Relaxed crystal structures

SrCa2Au (Pnma), relaxed in r2SCAN:
{"group": "Pnma", "cell": {"a": 8.056, "b": 10.205, "c": 6.848}, "sites": [["Sr", "4c", 0.0353, 0.25, 0.1362], ["Ca", "8d", 0.1701, 0.0668, 0.6591], ["Au", "4c", 0.3809, 0.25, 0.925]]}

Mn6CoRu (Cmmm), relaxed in r2SCAN:
{"group": "Cmmm", "cell": {"a": 6.682, "b": 8.035, "c": 4.012}, "sites": [["Mn", "4e", 0.25, 0.25, 0], ["Mn", "4h", 0.2329, 0, 0.5], ["Mn", "4j", 0, 0.2603, 0.5], ["Co", "2a", 0, 0, 0], ["Ru", "2b", 0.5, 0, 0]]}

Cr2Mn3Ga (P4/mmm), relaxed in r2SCAN:
{"group": "P4/mmm", "cell": {"a": 3.097, "c": 8.985}, "sites": [["Cr", "2g", 0, 0, 0.1686], ["Mn", "1c", 0.5, 0.5, 0], ["Mn", "2h", 0.5, 0.5, 0.3296], ["Ga", "1b", 0, 0, 0.5]]}

Cr2Mn3Ga (P-3m1), relaxed in r2SCAN:
{"group": "P-3m1", "cell": {"a": 4.322, "c": 5.325}, "sites": [["Ga", "1a", 0, 0, 0], ["Mn", "1b", 0, 0, 0.5], ["Mn", "2d", "1/3", "2/3", 0.1743], ["Cr", "2d", "1/3", "2/3", 0.6695]]}

Mn2Fe3Al4 (I4/mmm), relaxed in r2SCAN:
{"group": "I4/mmm", "cell": {"a": 2.982, "c": 26.283}, "sites": [["Fe", "2a", 0, 0, 0], ["Fe", "4e", 0, 0, 0.1062], ["Mn", "4e", 0, 0, 0.2195], ["Al", "4e", 0, 0, 0.3419], ["Al", "4e", 0, 0, 0.4469]]}

Cr2Mn3Ga (P-3m1), no spin, relaxed in r2SCAN:
{"group": "P-3m1", "cell": {"a": 3.97, "c": 4.909}, "sites": [["Ga", "1a", 0, 0, 0], ["Mn", "1b", 0, 0, 0.5], ["Mn", "2d", "1/3", "2/3", 0.1841], ["Cr", "2d", "1/3", "2/3", 0.6752]]}
